Relaxed structures from a DFT study of the reaction SiMe3* → SiMe2* + Me* (further dissociation; following SiMe3(NMe2) → SiMe3* + NMe2*; the grafted Si is bonded to three W of the surface) on bare W(110)

They can include metastable forms and reference structures, such as a clean host or a free molecule. Learned potentials proposed many of the starting structures, and made any amorphous part.

A slab (C5H15NSiW64), relaxed in r2SCAN+rVV10 with the first 32 atoms held:
86
Lattice="10.9511 0 0 -3.6504 10.3248 0 0 0 25" pbc="T T F"
W 0.913 1.291 6
W 3.65 1.291 6
W 6.388 1.291 6
W 9.126 1.291 6
W 0 3.872 6
W 2.738 3.872 6
W 5.475 3.872 6
W 8.213 3.872 6
W -0.913 6.453 6
W 1.825 6.453 6
W 4.563 6.453 6
W 7.301 6.453 6
W -1.825 9.034 6
W 0.913 9.034 6
W 3.65 9.034 6
W 6.388 9.034 6
W 0 0 8.235
W 2.738 0 8.235
W 5.476 0 8.235
W 8.213 0 8.235
W -0.913 2.581 8.235
W 1.825 2.581 8.235
W 4.563 2.581 8.235
W 7.301 2.581 8.235
W -1.825 5.162 8.235
W 0.913 5.162 8.235
W 3.65 5.162 8.235
W 6.388 5.162 8.235
W -2.738 7.744 8.235
W 0 7.744 8.235
W 2.738 7.744 8.235
W 5.475 7.744 8.235
W 0.905 1.297 10.482
W 3.635 1.299 10.473
W 6.383 1.296 10.483
W 9.109 1.298 10.475
W 0.01 3.862 10.482
W 2.748 3.871 10.474
W 5.491 3.863 10.492
W 8.21 3.866 10.493
W 4.571 6.449 10.482
W -0.911 6.451 10.464
W 1.826 6.458 10.472
W 7.3 6.451 10.472
W -1.824 9.031 10.469
W 0.915 9.037 10.477
W 3.647 9.032 10.474
W 6.388 9.034 10.467
W -1.794 5.188 12.61
W 0.922 5.202 12.608
W 3.637 5.17 12.619
W -2.728 7.74 12.616
W 2.743 7.747 12.646
W -0.003 7.758 12.641
W 5.459 7.755 12.622
W -0.909 10.32 12.623
W 1.826 10.311 12.634
W 4.553 10.299 12.61
W 7.294 10.288 12.607
W -0.877 2.618 12.703
W 1.812 2.553 12.725
W 4.521 2.572 12.652
W 7.335 2.561 12.742
W 6.404 5.187 12.726
N 0.449 2.582 14.47
H 8.205 2.029 14.645
H 6.468 6.099 14.681
H 0.376 0.456 14.818
Si 5.927 3.454 14.794
H 0.563 4.7 14.843
C 0.41 1.413 15.366
C 7.468 2.472 15.379
C 0.469 3.743 15.378
C 6.191 5.258 15.373
H 4.323 1.787 15.814
H 3.648 3.426 15.84
H 7.126 1.602 15.944
H 5.273 5.605 15.851
H 1.313 1.362 15.988
H -0.473 1.455 16.016
C 4.56 2.841 15.964
H 8.089 3.122 15.999
H -0.463 3.809 15.955
H 1.311 3.67 16.076
H 7.016 5.256 16.09
H 4.933 2.98 16.986

A slab (C5H15NSiW64), relaxed in r2SCAN+rVV10 with the first 32 atoms held:
86
Lattice="10.9511 0 0 -3.6504 10.3248 0 0 0 25" pbc="T T F"
W 0.913 1.291 6
W 3.65 1.291 6
W 6.388 1.291 6
W 9.126 1.291 6
W 0 3.872 6
W 2.738 3.872 6
W 5.475 3.872 6
W 8.213 3.872 6
W -0.913 6.453 6
W 1.825 6.453 6
W 4.563 6.453 6
W 7.301 6.453 6
W -1.825 9.034 6
W 0.913 9.034 6
W 3.65 9.034 6
W 6.388 9.034 6
W 0 0 8.235
W 2.738 0 8.235
W 5.476 0 8.235
W 8.213 0 8.235
W -0.913 2.581 8.235
W 1.825 2.581 8.235
W 4.563 2.581 8.235
W 7.301 2.581 8.235
W -1.825 5.162 8.235
W 0.913 5.162 8.235
W 3.65 5.162 8.235
W 6.388 5.162 8.235
W -2.738 7.744 8.235
W 0 7.744 8.235
W 2.738 7.744 8.235
W 5.475 7.744 8.235
W 0.911 1.293 10.469
W 3.64 1.294 10.494
W 6.378 1.294 10.477
W 9.124 1.291 10.455
W 0 3.88 10.48
W 2.747 3.864 10.495
W 5.463 3.873 10.483
W 8.204 3.882 10.481
W 1.827 6.448 10.477
W 4.571 6.448 10.475
W 7.309 6.445 10.49
W -0.904 6.453 10.473
W -1.82 9.037 10.475
W 0.919 9.034 10.477
W 3.651 9.033 10.472
W 6.389 9.037 10.47
W 10.938 0.005 12.617
W 7.314 2.552 12.592
W 10.013 2.572 12.6
W 0.873 5.186 12.629
W 0.012 7.736 12.638
W 2.739 7.735 12.639
W 5.465 7.746 12.626
W -2.738 7.782 12.618
W -0.905 10.302 12.628
W 1.821 10.296 12.625
W 4.562 10.311 12.633
W 1.799 2.561 12.721
W 4.572 2.576 12.734
W 9.114 5.135 12.725
W 3.675 5.181 12.662
W 6.42 5.199 12.729
N 7.778 5.201 14.476
H 5.346 1.902 14.675
H 0.906 2.236 14.669
Si 3.253 3.568 14.805
H 7.857 7.34 14.785
H 7.647 3.099 14.888
C 7.846 6.387 15.345
C 4.611 2.352 15.397
C 1.602 2.777 15.365
C 7.811 4.057 15.403
H 0.983 3.561 15.805
H 4.366 5.583 15.832
H 2.609 5.773 15.843
H 4.144 1.487 15.871
H 8.784 3.98 15.904
C 3.421 5.057 15.971
H -2.2 6.361 15.963
H 6.962 6.452 15.993
H 1.84 2.015 16.111
H 5.255 2.877 16.105
H 7.029 4.168 16.165
H 3.384 4.659 16.993

A slab (C5H15NSiW64), relaxed in r2SCAN+rVV10 with the first 32 atoms held:
86
Lattice="10.9511 0 0 -3.6504 10.3248 0 0 0 25" pbc="T T F"
W 0.913 1.291 6
W 3.65 1.291 6
W 6.388 1.291 6
W 9.126 1.291 6
W 0 3.872 6
W 2.738 3.872 6
W 5.476 3.872 6
W 8.213 3.872 6
W -0.913 6.453 6
W 1.825 6.453 6
W 4.563 6.453 6
W 7.301 6.453 6
W -1.825 9.034 6
W 0.913 9.034 6
W 3.65 9.034 6
W 6.388 9.034 6
W 0 0 8.235
W 2.738 0 8.235
W 5.476 0 8.235
W 8.213 0 8.235
W -0.913 2.581 8.235
W 1.825 2.581 8.235
W 4.563 2.581 8.235
W 7.301 2.581 8.235
W -1.825 5.162 8.235
W 0.913 5.162 8.235
W 3.65 5.162 8.235
W 6.388 5.162 8.235
W -2.738 7.744 8.235
W 0 7.744 8.235
W 2.738 7.744 8.235
W 5.476 7.744 8.235
W 0.895 1.295 10.481
W 3.644 1.299 10.478
W 6.384 1.293 10.483
W 9.117 1.295 10.489
W 0.007 3.861 10.483
W 2.749 3.864 10.485
W 5.487 3.869 10.469
W 8.227 3.868 10.479
W -0.914 6.454 10.475
W 1.823 6.454 10.469
W 4.566 6.454 10.473
W 7.306 6.452 10.472
W -1.825 9.03 10.467
W 0.91 9.035 10.463
W 3.651 9.037 10.476
W 6.379 9.037 10.485
W -1.828 5.175 12.628
W 0.92 5.184 12.618
W 3.66 5.202 12.61
W 6.402 5.152 12.627
W 0.002 7.736 12.633
W 2.728 7.749 12.625
W 5.488 7.728 12.621
W 8.204 7.734 12.643
W -3.641 10.306 12.604
W -0.919 10.289 12.606
W 1.805 10.309 12.614
W -0.875 2.588 12.744
W 1.859 2.617 12.7
W 4.553 2.552 12.729
W 7.27 2.584 12.65
W 4.55 10.313 12.745
N 3.19 2.567 14.468
H 0.029 2.76 14.673
H 4.705 9.385 14.652
H 3.115 0.44 14.811
Si 8.457 1.77 14.838
H 3.268 4.686 14.839
C 3.137 1.397 15.359
C -0.789 2.457 15.386
C 3.219 3.727 15.378
C 4.768 10.252 15.369
H 5.677 10.029 15.931
H 4.026 1.345 16
H 2.244 1.437 15.995
H -0.306 1.693 16
H 6.267 2.195 15.97
H -0.965 3.362 15.971
H 4.09 3.673 16.041
H 7.247 3.668 15.956
H 2.305 3.773 15.987
H 3.887 10.107 15.999
C 7.279 2.585 16.087
H 7.63 2.359 17.1

A slab (C5H15NSiW64), relaxed in r2SCAN+rVV10 with the first 32 atoms held:
86
Lattice="10.9511 0 0 -3.6504 10.3248 0 0 0 25" pbc="T T F"
W 0.913 1.291 6
W 3.65 1.291 6
W 6.388 1.291 6
W 9.126 1.291 6
W 0 3.872 6
W 2.738 3.872 6
W 5.476 3.872 6
W 8.213 3.872 6
W -0.913 6.453 6
W 1.825 6.453 6
W 4.563 6.453 6
W 7.301 6.453 6
W -1.825 9.034 6
W 0.913 9.034 6
W 3.65 9.034 6
W 6.388 9.034 6
W 0 0 8.235
W 2.738 0 8.235
W 5.476 0 8.235
W 8.213 0 8.235
W -0.913 2.581 8.235
W 1.825 2.581 8.235
W 4.563 2.581 8.235
W 7.301 2.581 8.235
W -1.825 5.162 8.235
W 0.913 5.162 8.235
W 3.65 5.162 8.235
W 6.388 5.162 8.235
W -2.738 7.744 8.235
W 0 7.744 8.235
W 2.738 7.744 8.235
W 5.476 7.744 8.235
W 0.017 3.875 10.449
W 0.907 1.3 10.475
W 3.638 1.301 10.483
W 6.386 1.301 10.491
W 9.126 1.279 10.474
W 2.752 3.862 10.49
W 5.491 3.862 10.494
W 8.212 3.87 10.489
W 4.571 6.446 10.48
W -0.917 6.456 10.474
W 1.828 6.463 10.463
W 7.303 6.462 10.467
W -1.835 9.038 10.482
W 0.907 9.038 10.466
W 3.651 9.035 10.469
W 6.379 9.033 10.482
W -0.897 2.633 12.647
W -1.816 5.18 12.629
W 0.902 5.166 12.612
W 3.613 5.215 12.61
W -0.004 7.738 12.637
W 2.714 7.746 12.617
W 5.484 7.709 12.631
W 8.191 7.738 12.644
W -0.929 10.304 12.615
W 1.793 10.304 12.605
W 1.842 2.618 12.719
W 7.333 2.586 12.679
W 6.382 5.148 12.682
W 4.536 10.284 12.704
W 7.278 10.312 12.681
W 4.547 2.551 12.78
C 6.241 3.518 14.44
N 3.084 2.563 14.5
Si 9.499 1.196 14.625
H 3.64 9.906 14.696
H 2.999 0.434 14.835
H 6.249 4.606 14.753
H 5.33 3.112 14.909
H 3.247 4.674 14.883
H 7.083 3.077 15
C 7.979 0.204 15.315
C 3.067 1.387 15.386
C 3.036 3.727 15.406
H 7.322 0.907 15.833
H 2.045 3.839 15.858
H 3.992 1.322 15.975
H 4.759 9.82 16.029
H 2.211 1.428 16.067
H 0.147 2.345 16.145
H 3.777 3.625 16.211
C 10.317 1.599 16.285
H -0.196 0.692 16.714
H 9.578 1.987 16.992

A slab (C5H15NSiW64), relaxed in r2SCAN+rVV10 with the first 32 atoms held:
86
Lattice="10.9511 0 0 -3.6504 10.3248 0 0 0 25" pbc="T T F"
W 0.913 1.291 6
W 3.65 1.291 6
W 6.388 1.291 6
W 9.126 1.291 6
W 0 3.872 6
W 2.738 3.872 6
W 5.476 3.872 6
W 8.213 3.872 6
W -0.913 6.453 6
W 1.825 6.453 6
W 4.563 6.453 6
W 7.301 6.453 6
W -1.825 9.034 6
W 0.913 9.034 6
W 3.65 9.034 6
W 6.388 9.034 6
W 0 0 8.235
W 2.738 0 8.235
W 5.476 0 8.235
W 8.213 0 8.235
W -0.913 2.581 8.235
W 1.825 2.581 8.235
W 4.563 2.581 8.235
W 7.301 2.581 8.235
W -1.825 5.162 8.235
W 0.913 5.162 8.235
W 3.65 5.162 8.235
W 6.388 5.162 8.235
W -2.738 7.744 8.235
W 0 7.744 8.235
W 2.738 7.744 8.235
W 5.476 7.744 8.235
W 0.017 3.875 10.449
W 0.907 1.299 10.475
W 3.638 1.301 10.484
W 6.386 1.301 10.491
W 9.126 1.279 10.473
W 2.752 3.862 10.49
W 5.491 3.862 10.495
W 8.212 3.871 10.489
W 4.571 6.446 10.48
W -0.917 6.456 10.474
W 1.828 6.463 10.463
W 7.303 6.462 10.467
W -1.835 9.038 10.482
W 0.907 9.038 10.465
W 3.651 9.035 10.469
W 6.379 9.033 10.482
W -0.897 2.634 12.645
W -1.816 5.18 12.629
W 0.902 5.166 12.612
W 3.612 5.214 12.61
W -0.004 7.737 12.638
W 2.714 7.746 12.617
W 5.485 7.708 12.631
W 8.19 7.739 12.644
W -0.929 10.303 12.615
W 1.792 10.304 12.605
W 1.842 2.618 12.718
W 7.334 2.586 12.679
W 6.383 5.148 12.682
W 4.535 10.284 12.703
W 7.278 10.313 12.683
W 4.546 2.55 12.781
C 6.241 3.517 14.441
N 3.082 2.564 14.501
Si 9.493 1.198 14.623
H 3.646 9.89 14.694
H 2.997 0.436 14.838
H 6.247 4.606 14.754
H 5.328 3.112 14.907
H 3.249 4.675 14.88
H 7.081 3.077 15.005
C 7.979 0.193 15.313
C 3.058 1.389 15.388
C 3.036 3.729 15.404
H 7.317 0.893 15.83
H 2.045 3.843 15.856
H 3.977 1.326 15.987
H 4.764 9.814 16.027
H 2.195 1.431 16.061
H 0.116 2.38 16.141
H 3.775 3.627 16.21
C 10.29 1.631 16.284
H -0.224 0.735 16.735
H 9.54 2.027 16.975

A slab (C5H15NSiW64), relaxed in r2SCAN+rVV10 with the first 32 atoms held:
86
Lattice="10.9511 0 0 -3.6504 10.3248 0 0 0 25" pbc="T T F"
W 0.913 1.291 6
W 3.65 1.291 6
W 6.388 1.291 6
W 9.126 1.291 6
W 0 3.872 6
W 2.738 3.872 6
W 5.476 3.872 6
W 8.213 3.872 6
W -0.913 6.453 6
W 1.825 6.453 6
W 4.563 6.453 6
W 7.301 6.453 6
W -1.825 9.034 6
W 0.913 9.034 6
W 3.65 9.034 6
W 6.388 9.034 6
W 0 0 8.235
W 2.738 0 8.235
W 5.476 0 8.235
W 8.213 0 8.235
W -0.913 2.581 8.235
W 1.825 2.581 8.235
W 4.563 2.581 8.235
W 7.301 2.581 8.235
W -1.825 5.162 8.235
W 0.913 5.162 8.235
W 3.65 5.162 8.235
W 6.388 5.162 8.235
W -2.738 7.744 8.235
W 0 7.744 8.235
W 2.738 7.744 8.235
W 5.476 7.744 8.235
W 0.017 3.875 10.448
W 0.906 1.299 10.474
W 3.637 1.301 10.482
W 6.386 1.301 10.491
W 9.126 1.279 10.473
W 2.752 3.861 10.489
W 5.49 3.862 10.494
W 8.212 3.871 10.488
W 4.57 6.446 10.48
W -0.917 6.456 10.474
W 1.828 6.463 10.462
W 7.303 6.461 10.466
W -1.835 9.038 10.482
W 0.906 9.038 10.465
W 3.651 9.034 10.468
W 6.379 9.033 10.482
W -0.897 2.633 12.646
W -1.815 5.179 12.628
W 0.902 5.166 12.611
W 3.612 5.215 12.609
W -0.004 7.738 12.636
W 2.714 7.746 12.616
W 5.484 7.709 12.632
W 8.191 7.738 12.643
W -0.929 10.304 12.615
W 1.792 10.305 12.604
W 1.843 2.617 12.719
W 7.333 2.586 12.677
W 6.383 5.149 12.681
W 4.537 10.283 12.704
W 7.278 10.311 12.681
W 4.547 2.552 12.78
C 6.241 3.512 14.437
N 3.085 2.569 14.501
Si 9.502 1.195 14.624
H 3.634 9.913 14.688
H 3.003 0.443 14.843
H 6.249 4.6 14.752
H 5.326 3.108 14.9
H 3.239 4.682 14.877
H 7.079 3.07 15.003
C 7.976 0.205 15.31
C 3.073 1.396 15.391
C 3.037 3.735 15.404
H 7.322 0.911 15.829
H 2.048 3.844 15.862
H 4.001 1.334 15.977
H 4.751 9.817 16.021
H 2.22 1.439 16.077
H 0.167 2.318 16.142
H 3.783 3.639 16.204
C 10.31 1.603 16.286
H 10.705 0.693 16.748
H 9.573 2.039 16.968

A slab (C5H15NSiW64), relaxed in r2SCAN+rVV10 with the first 32 atoms held:
86
Lattice="10.9511 0 0 -3.6504 10.3248 0 0 0 25" pbc="T T F"
W 0.913 1.291 6
W 3.65 1.291 6
W 6.388 1.291 6
W 9.126 1.291 6
W 0 3.872 6
W 2.738 3.872 6
W 5.476 3.872 6
W 8.213 3.872 6
W -0.913 6.453 6
W 1.825 6.453 6
W 4.563 6.453 6
W 7.301 6.453 6
W -1.825 9.034 6
W 0.913 9.034 6
W 3.65 9.034 6
W 6.388 9.034 6
W 0 0 8.235
W 2.738 0 8.235
W 5.476 0 8.235
W 8.213 0 8.235
W -0.913 2.581 8.235
W 1.825 2.581 8.235
W 4.563 2.581 8.235
W 7.301 2.581 8.235
W -1.825 5.162 8.235
W 0.913 5.162 8.235
W 3.65 5.162 8.235
W 6.388 5.162 8.235
W -2.738 7.744 8.235
W 0 7.744 8.235
W 2.738 7.744 8.235
W 5.476 7.744 8.235
W 0.904 1.291 10.473
W 3.647 1.297 10.48
W 6.385 1.293 10.482
W 9.127 1.298 10.49
W 0.006 3.867 10.482
W 2.754 3.866 10.479
W 5.501 3.861 10.484
W 8.22 3.864 10.495
W 1.82 6.448 10.465
W -0.908 6.46 10.467
W 4.562 6.451 10.469
W 7.308 6.45 10.48
W -1.834 9.035 10.479
W 0.909 9.035 10.466
W 3.642 9.022 10.45
W 6.377 9.025 10.475
W 0.908 5.18 12.608
W 3.658 5.2 12.607
W 6.378 5.179 12.64
W 0 7.727 12.629
W 5.499 7.746 12.633
W 2.744 7.768 12.619
W 8.195 7.756 12.635
W -0.922 10.295 12.613
W 1.825 10.324 12.622
W 4.56 2.543 12.722
W -0.803 2.586 12.704
W 1.878 2.616 12.701
W 7.29 2.556 12.742
W -1.824 5.158 12.659
W 4.525 10.32 12.65
W 7.284 10.303 12.685
C 7.574 4.378 14.366
N 3.205 2.573 14.464
Si 9.372 0.95 14.642
H 8.556 4.787 14.736
H 3.102 0.448 14.814
H 7.521 3.341 14.791
H -0.497 3.434 14.78
H 3.29 4.696 14.82
H 6.81 4.952 14.928
C 3.179 1.405 15.359
C -0.872 2.583 15.39
C 3.242 3.738 15.364
H 4.102 1.334 15.948
H 2.32 1.46 16.039
H -0.008 2.255 15.973
H 4.117 3.686 16.023
H 2.334 3.793 15.979
H 4.963 9.36 16.043
H 9.327 3.01 16.059
C 5.438 10.318 16.248
H 6.404 10.138 16.732
H 8.461 0.568 16.935
